Relaxed structures from a DFT study of Sn on Si's site at the perfect 60° dislocation in Si (Fd-3m)

They can include metastable forms and reference structures, such as a clean host or a free molecule. Learned potentials proposed many of the starting structures, and made any amorphous part.

The defect in the dipole's cell (Si575Sn), relaxed in r2SCAN:
576
Lattice="18.2425 -18.9558 -1.0481 21.6862 18.9558 0.6063 0 0 15.3992" pbc="T T T"
Si 23.813 -0.396 -0.184
Si 25.949 0.453 -0.192
Si 17.623 -2.763 -0.062
Si 19.823 -16.202 0.008
Si 22.107 -15.406 0.021
Si 20.048 -6.722 0.049
Si 22.259 -5.924 0.048
Si 15.475 -3.599 0.006
Si 22.1 -3.558 -0.035
Si 24.305 -2.733 -0.017
Si 15.495 -15.423 0.064
Si 15.641 -13.075 0.133
Si 22.27 -13.04 0.07
Si 24.542 -12.281 0.111
Si 17.846 -12.247 0.087
Si 17.891 -9.889 0.105
Si 24.585 -9.89 0.107
Si 20.101 -9.085 0.08
Si 13.499 -6.835 0.144
Si 26.827 -6.683 0.122
Si 15.64 -5.952 0.086
Sn 29.135 -3.261 0.12
Si 11.299 -3.181 0.141
Si 13.54 -9.152 0.173
Si 26.837 -9.099 0.167
Si 29.101 -5.903 0.188
Si 11.34 -9.882 0.341
Si 10.893 -0.933 0.33
Si 31.725 -2.581 0.361
Si 32.285 -0.273 0.447
Si 9.128 -6.144 0.481
Si 38.801 -0.424 0.51
Si 34.546 0.424 0.514
Si 6.914 -6.785 0.603
Si 9.144 -3.859 0.586
Si 34.965 2.752 0.728
Si 4.994 -2.747 0.754
Si 30.792 3.842 0.895
Si 33.024 6.768 0.878
Si 5.438 -0.412 0.967
Si 7.712 0.308 1.037
Si 1.15 0.411 0.972
Si 30.809 6.128 1.001
Si 8.401 2.617 1.132
Si 28.597 9.866 1.14
Si 29.044 0.906 1.152
Si 28.639 3.158 1.339
Si 10.842 3.287 1.341
Si 10.841 5.74 1.295
Si 26.437 6.818 1.337
Si 13.09 9.053 1.314
Si 26.398 9.136 1.308
Si 24.304 13.068 1.348
Si 17.676 5.911 1.432
Si 24.292 5.942 1.396
Si 13.096 6.628 1.359
Si 19.887 6.71 1.431
Si 19.836 9.073 1.4
Si 15.345 9.858 1.374
Si 22.047 9.879 1.376
Si 22.098 12.238 1.394
Si 15.396 12.253 1.371
Si 17.67 13.02 1.412
Si 24.462 15.419 1.417
Si 15.621 2.723 1.494
Si 22.304 2.751 1.542
Si 17.828 3.546 1.514
Si 24.452 3.591 1.476
Si 17.844 15.388 1.461
Si 20.128 16.188 1.474
Si 13.974 -0.46 1.673
Si 20.533 -0.412 1.726
Si 16.112 0.386 1.662
Si 22.708 0.409 1.735
Si 27.157 -0.255 1.781
Si 18.761 -15.399 1.946
Si 18.751 -3.569 1.879
Si 14.374 -2.81 1.925
Si 20.933 -2.76 1.868
Si 16.526 -16.235 1.97
Si 18.93 -13.039 2.002
Si 21.168 -12.239 1.996
Si 21.218 -9.871 2.005
Si 16.795 -9.098 2.036
Si 23.456 -9.082 2.022
Si 16.737 -6.745 2.011
Si 23.418 -6.701 1.985
Si 18.92 -5.929 1.966
Si 25.653 -5.885 2.023
Si 12.364 -3.91 2.045
Si 25.507 -3.496 1.961
Si 14.577 -12.262 2.067
Si 14.611 -9.926 2.095
Si 27.973 -9.93 2.113
Si 12.435 -6.192 2.121
Si 27.696 -2.551 2.121
Si 30.24 -6.658 2.153
Si 32.526 -5.885 2.244
Si 10.237 -9.165 2.304
Si 32.692 -3.496 2.31
Si 31.175 0.714 2.265
Si 10.23 -6.865 2.366
Si 35.023 -2.762 2.362
Si 35.515 -0.426 2.44
Si 8.127 -2.953 2.546
Si 37.782 0.383 2.457
Si 5.866 -5.964 2.551
Si 5.941 -3.638 2.647
Si 33.957 3.616 2.671
Si 10.847 -0.901 2.774
Si 31.751 2.94 2.762
Si 34.056 5.945 2.774
Si 2.194 -0.398 2.897
Si 4.481 0.404 2.936
Si 8.569 -0.671 2.958
Si 4.954 2.741 2.994
Si 29.715 6.828 2.976
Si 29.698 9.13 3.036
Si 7.3 3.461 3.059
Si 7.419 5.852 3.093
Si 27.55 6.049 3.242
Si 9.708 6.592 3.198
Si 11.97 9.876 3.233
Si 25.309 9.936 3.226
Si 12.149 2.622 3.321
Si 14.287 5.872 3.306
Si 16.52 6.69 3.345
Si 23.187 6.732 3.319
Si 16.483 9.07 3.309
Si 23.136 9.086 3.294
Si 18.722 9.86 3.325
Si 18.777 12.228 3.335
Si 25.346 12.262 3.259
Si 21.017 13.03 3.33
Si 25.544 2.82 3.427
Si 14.396 3.49 3.383
Si 21.171 3.561 3.447
Si 27.642 3.723 3.37
Si 21.004 5.919 3.363
Si 21.198 15.39 3.389
Si 23.44 16.22 3.371
Si 12.689 0.303 3.502
Si 18.99 2.748 3.461
Si 17.218 -0.425 3.629
Si 19.38 0.401 3.623
Si 23.915 -0.385 3.685
Si 26.07 0.519 3.7
Si 22.089 -3.554 3.822
Si 17.631 -2.768 3.794
Si 24.296 -2.737 3.848
Si 19.825 -16.197 3.86
Si 15.468 -15.431 3.901
Si 22.107 -15.395 3.87
Si 22.272 -13.03 3.919
Si 17.841 -12.252 3.935
Si 20.1 -9.086 3.929
Si 20.048 -6.721 3.896
Si 15.639 -5.958 3.941
Si 22.259 -5.921 3.897
Si 15.485 -3.604 3.85
Si 11.221 -3.001 3.854
Si 15.631 -13.077 3.972
Si 24.545 -12.268 3.958
Si 17.888 -9.892 3.954
Si 24.592 -9.875 3.956
Si 26.848 -9.078 4.015
Si 13.512 -6.874 4.048
Si 26.836 -6.652 3.971
Si 29.085 -5.763 4.029
Si 29.067 -3.306 4.008
Si 13.543 -9.184 4.053
Si 11.337 -9.906 4.197
Si 31.509 -2.635 4.188
Si 32.066 -0.3 4.206
Si 9.137 -6.099 4.318
Si 34.41 0.412 4.325
Si 6.924 -6.757 4.444
Si 9.137 -3.8 4.41
Si 38.815 -0.429 4.368
Si 5.019 -2.749 4.621
Si 34.925 2.736 4.561
Si 33.014 6.742 4.737
Si 1.141 0.418 4.818
Si 30.8 3.785 4.771
Si 5.539 -0.424 4.858
Si 30.8 6.083 4.863
Si 7.882 0.287 4.975
Si 8.434 2.623 4.993
Si 28.6 9.89 4.984
Si 26.424 6.859 5.132
Si 26.395 9.169 5.127
Si 10.857 3.294 5.2
Si 10.848 5.743 5.151
Si 24.291 5.954 5.243
Si 13.101 6.625 5.215
Si 13.094 9.044 5.174
Si 15.347 9.857 5.227
Si 22.048 9.881 5.227
Si 22.1 12.24 5.247
Si 15.397 12.25 5.226
Si 24.311 13.064 5.21
Si 15.61 2.723 5.342
Si 28.714 2.985 5.324
Si 24.438 3.603 5.336
Si 17.672 5.908 5.284
Si 19.884 6.708 5.284
Si 19.836 9.073 5.252
Si 17.672 13.015 5.265
Si 17.86 15.38 5.323
Si 24.478 15.418 5.281
Si 20.135 16.185 5.329
Si 22.295 2.758 5.386
Si 17.824 3.541 5.365
Si 13.841 -0.505 5.496
Si 16.007 0.375 5.497
Si 20.543 -0.412 5.558
Si 22.705 0.414 5.551
Si 18.75 -3.573 5.735
Si 20.928 -2.76 5.723
Si 27.241 -0.314 5.681
Si 16.507 -16.233 5.811
Si 18.751 -15.402 5.794
Si 21.165 -12.241 5.847
Si 23.413 -6.705 5.836
Si 18.927 -5.931 5.817
Si 12.29 -3.741 5.808
Si 25.532 -3.506 5.797
Si 14.375 -2.813 5.762
Si 18.925 -13.042 5.851
Si 14.593 -12.277 5.922
Si 21.216 -9.873 5.856
Si 16.799 -9.097 5.886
Si 23.454 -9.085 5.872
Si 16.744 -6.743 5.862
Si 12.386 -6.066 5.937
Si 25.648 -5.89 5.875
Si 27.782 -2.636 5.876
Si 14.628 -9.952 5.954
Si 27.975 -9.918 5.96
Si 30.228 -6.612 5.982
Si 10.24 -9.147 6.145
Si 32.518 -5.869 6.088
Si 32.642 -3.477 6.123
Si 10.221 -6.844 6.205
Si 34.992 -2.755 6.188
Si 35.466 -0.418 6.247
Si 31.369 0.656 6.222
Si 37.755 0.385 6.285
Si 5.884 -5.959 6.407
Si 8.19 -2.953 6.419
Si 29.089 0.885 6.404
Si 5.987 -3.629 6.511
Si 33.999 3.622 6.534
Si 31.811 2.937 6.634
Si 34.072 5.948 6.63
Si 2.175 -0.394 6.729
Si 4.444 0.417 6.747
Si 4.954 2.748 6.835
Si 29.706 6.849 6.815
Si 8.772 -0.729 6.915
Si 7.301 3.479 6.9
Si 7.419 5.865 6.938
Si 29.701 9.148 6.876
Si 9.709 6.604 7.045
Si 27.571 3.894 7.134
Si 27.501 6.176 7.059
Si 23.141 9.091 7.145
Si 11.964 9.905 7.069
Si 25.327 9.912 7.086
Si 25.365 12.248 7.114
Si 12.152 2.59 7.18
Si 14.393 3.478 7.239
Si 14.285 5.862 7.161
Si 21.012 5.918 7.213
Si 16.517 6.685 7.196
Si 23.194 6.74 7.17
Si 16.481 9.066 7.16
Si 18.719 9.857 7.177
Si 18.774 12.224 7.188
Si 21.013 13.026 7.182
Si 21.194 15.386 7.242
Si 23.428 16.224 7.216
Si 18.991 2.749 7.311
Si 25.556 2.8 7.254
Si 21.174 3.558 7.3
Si 17.215 -0.421 7.444
Si 12.752 0.276 7.425
Si 23.816 -0.399 7.516
Si 19.389 0.401 7.452
Si 25.954 0.449 7.506
Si 17.616 -2.763 7.637
Si 19.824 -16.2 7.707
Si 22.11 -15.402 7.72
Si 20.045 -6.724 7.749
Si 22.256 -5.925 7.747
Si 15.47 -3.6 7.705
Si 22.097 -3.56 7.664
Si 24.305 -2.737 7.683
Si 15.481 -15.433 7.764
Si 15.636 -13.082 7.833
Si 22.274 -13.034 7.769
Si 17.842 -12.251 7.787
Si 24.548 -12.271 7.81
Si 17.889 -9.892 7.805
Si 24.594 -9.875 7.807
Si 20.099 -9.087 7.78
Si 13.498 -6.835 7.843
Si 26.841 -6.648 7.821
Si 15.639 -5.952 7.785
Si 29.093 -3.302 7.835
Si 11.299 -3.182 7.841
Si 13.539 -9.153 7.873
Si 26.85 -9.075 7.866
Si 29.095 -5.757 7.884
Si 11.34 -9.883 8.041
Si 10.893 -0.934 8.03
Si 31.539 -2.632 8.05
Si 32.229 -0.322 8.143
Si 9.129 -6.144 8.181
Si 38.799 -0.424 8.21
Si 34.505 0.397 8.214
Si 6.914 -6.784 8.303
Si 9.145 -3.859 8.286
Si 34.948 2.733 8.427
Si 4.998 -2.747 8.454
Si 30.792 3.842 8.595
Si 33.024 6.768 8.578
Si 5.44 -0.412 8.667
Si 7.713 0.309 8.737
Si 1.149 0.412 8.671
Si 30.808 6.128 8.7
Si 29.042 0.918 8.85
Si 8.402 2.618 8.832
Si 28.597 9.866 8.84
Si 28.636 3.165 9.039
Si 10.843 3.288 9.04
Si 10.842 5.741 8.995
Si 26.437 6.819 9.037
Si 13.088 9.059 9.013
Si 26.398 9.137 9.007
Si 24.306 13.067 9.048
Si 17.676 5.911 9.132
Si 24.291 5.946 9.092
Si 13.095 6.632 9.059
Si 19.887 6.71 9.131
Si 19.838 9.072 9.1
Si 15.344 9.862 9.073
Si 22.048 9.88 9.077
Si 22.1 12.238 9.095
Si 15.391 12.258 9.071
Si 17.666 13.021 9.112
Si 24.468 15.418 9.116
Si 15.622 2.72 9.194
Si 22.304 2.752 9.239
Si 17.828 3.546 9.215
Si 24.45 3.596 9.167
Si 17.836 15.39 9.161
Si 20.123 16.188 9.174
Si 13.974 -0.46 9.373
Si 20.53 -0.412 9.423
Si 16.112 0.384 9.362
Si 22.705 0.409 9.43
Si 27.178 -0.287 9.451
Si 18.758 -15.399 9.644
Si 18.745 -3.57 9.575
Si 25.536 -3.496 9.638
Si 14.373 -2.81 9.626
Si 20.925 -2.76 9.562
Si 16.522 -16.237 9.667
Si 18.929 -13.039 9.7
Si 21.168 -12.238 9.695
Si 21.219 -9.871 9.704
Si 16.794 -9.1 9.735
Si 23.456 -9.081 9.721
Si 16.735 -6.747 9.71
Si 23.417 -6.7 9.684
Si 18.918 -5.93 9.666
Si 25.651 -5.882 9.72
Si 12.362 -3.91 9.746
Si 27.78 -2.606 9.679
Si 14.575 -12.263 9.766
Si 14.61 -9.927 9.794
Si 27.974 -9.923 9.81
Si 30.228 -6.619 9.836
Si 12.435 -6.192 9.821
Si 32.519 -5.879 9.945
Si 10.236 -9.165 10.004
Si 32.641 -3.492 9.984
Si 34.993 -2.761 10.047
Si 31.167 0.713 9.965
Si 10.23 -6.865 10.066
Si 35.504 -0.429 10.135
Si 8.128 -2.953 10.246
Si 37.774 0.381 10.153
Si 5.867 -5.964 10.251
Si 5.942 -3.638 10.348
Si 33.955 3.613 10.369
Si 10.847 -0.901 10.475
Si 31.75 2.937 10.46
Si 34.055 5.943 10.473
Si 2.196 -0.398 10.595
Si 4.483 0.405 10.634
Si 8.57 -0.671 10.657
Si 4.955 2.742 10.692
Si 29.715 6.828 10.675
Si 29.697 9.13 10.736
Si 7.301 3.464 10.758
Si 7.42 5.855 10.791
Si 27.549 6.049 10.943
Si 9.709 6.597 10.896
Si 11.963 9.9 10.92
Si 25.309 9.936 10.926
Si 12.149 2.621 11.021
Si 14.288 5.869 11.001
Si 16.521 6.69 11.044
Si 23.188 6.731 11.019
Si 16.484 9.071 11.007
Si 23.137 9.084 10.995
Si 18.722 9.859 11.024
Si 18.777 12.227 11.032
Si 25.347 12.261 10.959
Si 21.018 13.029 11.029
Si 25.546 2.817 11.107
Si 14.397 3.488 11.081
Si 21.172 3.56 11.146
Si 27.642 3.724 11.072
Si 21.005 5.918 11.062
Si 21.203 15.389 11.083
Si 23.444 16.22 11.067
Si 12.689 0.303 11.201
Si 18.99 2.748 11.161
Si 17.219 -0.426 11.329
Si 19.38 0.401 11.321
Si 23.913 -0.385 11.376
Si 26.071 0.516 11.364
Si 22.088 -3.555 11.504
Si 17.631 -2.769 11.494
Si 24.294 -2.737 11.52
Si 19.825 -16.197 11.557
Si 15.467 -15.431 11.6
Si 22.107 -15.395 11.569
Si 22.272 -13.03 11.618
Si 17.84 -12.252 11.634
Si 20.099 -9.086 11.628
Si 20.047 -6.721 11.595
Si 15.639 -5.959 11.64
Si 22.259 -5.922 11.594
Si 15.485 -3.604 11.55
Si 29.068 -3.307 11.643
Si 11.221 -3.001 11.555
Si 15.63 -13.077 11.671
Si 24.545 -12.268 11.657
Si 17.888 -9.892 11.653
Si 24.592 -9.875 11.655
Si 26.848 -9.078 11.714
Si 13.511 -6.875 11.748
Si 26.836 -6.653 11.667
Si 29.085 -5.764 11.731
Si 13.543 -9.185 11.752
Si 11.337 -9.907 11.896
Si 31.508 -2.634 11.892
Si 32.063 -0.299 11.906
Si 9.137 -6.099 12.018
Si 34.409 0.411 12.024
Si 6.924 -6.758 12.145
Si 9.137 -3.801 12.111
Si 38.816 -0.429 12.061
Si 5.019 -2.749 12.32
Si 34.924 2.736 12.26
Si 33.013 6.741 12.436
Si 1.141 0.418 12.514
Si 30.798 3.784 12.469
Si 5.539 -0.424 12.557
Si 30.799 6.082 12.562
Si 7.882 0.287 12.674
Si 8.434 2.623 12.692
Si 28.6 9.89 12.684
Si 10.848 5.743 12.848
Si 26.424 6.858 12.832
Si 26.394 9.168 12.828
Si 10.857 3.294 12.898
Si 24.294 5.948 12.94
Si 13.101 6.624 12.905
Si 13.095 9.043 12.855
Si 15.346 9.858 12.923
Si 22.049 9.879 12.927
Si 22.1 12.239 12.946
Si 15.396 12.252 12.923
Si 24.311 13.064 12.909
Si 15.611 2.722 13.041
Si 28.715 2.98 13.026
Si 24.442 3.594 13.029
Si 17.673 5.907 12.983
Si 19.885 6.707 12.984
Si 19.837 9.072 12.951
Si 17.672 13.015 12.96
Si 17.861 15.38 12.999
Si 24.478 15.418 12.98
Si 20.136 16.185 13.015
Si 22.297 2.757 13.084
Si 17.825 3.54 13.065
Si 13.842 -0.505 13.196
Si 16.008 0.374 13.197
Si 22.707 0.414 13.247
Si 20.545 -0.413 13.255
Si 27.216 -0.273 13.347
Si 18.756 -3.573 13.432
Si 20.937 -2.76 13.416
Si 27.692 -2.582 13.422
Si 16.511 -16.231 13.508
Si 18.754 -15.402 13.492
Si 18.925 -13.042 13.55
Si 21.165 -12.242 13.546
Si 23.414 -6.706 13.535
Si 18.928 -5.931 13.517
Si 12.291 -3.741 13.508
Si 25.496 -3.508 13.47
Si 14.377 -2.813 13.463
Si 14.594 -12.276 13.621
Si 21.215 -9.874 13.555
Si 16.8 -9.097 13.586
Si 23.453 -9.088 13.572
Si 16.745 -6.742 13.561
Si 12.387 -6.066 13.637
Si 25.649 -5.893 13.572
Si 14.629 -9.95 13.654
Si 27.975 -9.924 13.657
Si 30.241 -6.651 13.667
Si 10.239 -9.147 13.844
Si 32.524 -5.872 13.791
Si 32.691 -3.478 13.804
Si 10.221 -6.845 13.905
Si 35.025 -2.757 13.872
Si 35.478 -0.415 13.941
Si 31.373 0.658 13.923
Si 37.763 0.387 13.981
Si 5.883 -5.959 14.107
Si 8.188 -2.953 14.119
Si 29.089 0.873 14.106
Si 5.985 -3.629 14.211
Si 34 3.624 14.234
Si 31.812 2.941 14.333
Si 34.073 5.95 14.329
Si 2.174 -0.394 14.426
Si 4.442 0.416 14.445
Si 4.953 2.746 14.534
Si 29.706 6.847 14.515
Si 8.771 -0.728 14.615
Si 7.3 3.477 14.599
Si 7.418 5.862 14.636
Si 29.701 9.147 14.576
Si 9.708 6.599 14.743
Si 27.572 3.89 14.835
Si 27.501 6.173 14.759
Si 23.142 9.087 14.845
Si 11.972 9.881 14.755
Si 25.327 9.911 14.786
Si 25.364 12.248 14.814
Si 12.152 2.59 14.879
Si 14.393 3.48 14.936
Si 14.284 5.864 14.856
Si 21.013 5.917 14.913
Si 16.517 6.685 14.895
Si 23.196 6.735 14.869
Si 16.481 9.065 14.858
Si 18.719 9.857 14.875
Si 18.774 12.225 14.884
Si 21.013 13.027 14.879
Si 21.19 15.387 14.935
Si 23.425 16.224 14.912
Si 18.993 2.748 15.011
Si 25.553 2.802 14.956
Si 21.176 3.557 15
Si 17.218 -0.42 15.144
Si 12.752 0.276 15.124
Si 19.393 0.4 15.152
